Relaxed surfaces of AuCu2 (P-3m1)

Miller indices refer to the conventional cell with roughly a = 2.7 Å, c = 6.5 Å. A slab's termination, or an adsorbate's site, needn't be the most stable one. Unless it was free, the lattice is the bulk crystal's, which may come from another functional.

A (01-11) slab (7 Au and 14 Cu atoms), relaxed in r2SCAN:
21
Lattice="2.754 0 0 -1.377 6.7667 0 0 0 27.6852" pbc="T T F"
Au 0 0.644 6.778
Cu 1.377 3.013 7.429
Cu 0 5.166 7.555
Au 1.377 0.998 9.224
Cu 0 3.468 9.497
Cu 1.377 5.514 9.65
Au 0 1.745 11.54
Cu 1.377 4.116 11.688
Cu 0 6.191 11.714
Cu 0 0.173 13.834
Au 1.377 2.522 13.843
Cu 0 4.871 13.851
Cu 1.377 0.928 15.997
Cu 1.377 5.62 15.971
Au 0 3.298 16.145
Cu 0 6.296 18.035
Cu 0 1.576 18.188
Au 1.377 4.046 18.462
Cu 1.377 6.644 20.13
Cu 1.377 2.031 20.256
Au 0 4.4 20.907

A (01-12) slab (16 Au and 32 Cu atoms), relaxed in r2SCAN with the first 22 atoms held:
48
Lattice="2.754 0 0 0 15.8561 0 0 0 29.4603" pbc="T T F"
Cu 1.377 0.623 11.618
Cu 1.377 8.551 11.618
Cu 0 6.552 12.128
Cu 0 14.48 12.128
Au 1.377 4.305 12.825
Au 1.377 12.233 12.825
Cu 0 2.058 13.523
Cu 0 9.986 13.523
Cu 1.377 0.059 14.033
Cu 1.377 7.987 14.033
Au 0 5.74 14.73
Au 0 13.668 14.73
Cu 1.377 3.493 15.428
Cu 1.377 11.421 15.428
Cu 0 1.494 15.938
Cu 0 9.422 15.938
Au 1.377 7.175 16.635
Au 1.377 15.103 16.635
Cu 0 4.928 17.333
Cu 0 12.856 17.333
Cu 1.377 2.929 17.843
Cu 1.377 10.858 17.843
Au 0 0.178 7.474
Cu 1.377 6.701 8.046
Cu 1.377 13.887 8.071
Au 1.377 2.502 8.207
Cu 0 4.689 8.416
Cu 0 11.832 8.521
Au 1.377 9.422 8.568
Cu 0 7.488 9.848
Cu 0 15.18 9.863
Cu 1.377 5.393 10.345
Cu 1.377 13.079 10.341
Au 0 2.803 10.771
Au 0 10.685 10.865
Au 0 8.723 18.595
Au 0 0.75 18.69
Cu 1.377 6.329 19.12
Cu 1.377 14.015 19.115
Cu 0 4.228 19.598
Cu 0 11.92 19.612
Cu 0 7.576 20.939
Au 1.377 9.986 20.892
Cu 0 14.719 21.044
Au 1.377 1.05 21.253
Cu 1.377 5.521 21.389
Cu 1.377 12.707 21.415
Au 0 3.374 21.986

A (0001) slab (2 Au and 4 Cu atoms), relaxed in r2SCAN with the first 2 atoms held:
6
Lattice="2.754 0 0 -1.377 2.385 0 0 0 24.6701" pbc="T T F"
Cu 1.377 0.795 11.228
Au 0 0 13.442
Au 0 0 7.144
Cu 0 1.59 9.34
Cu 0 1.59 15.637
Cu 1.377 0.795 17.494
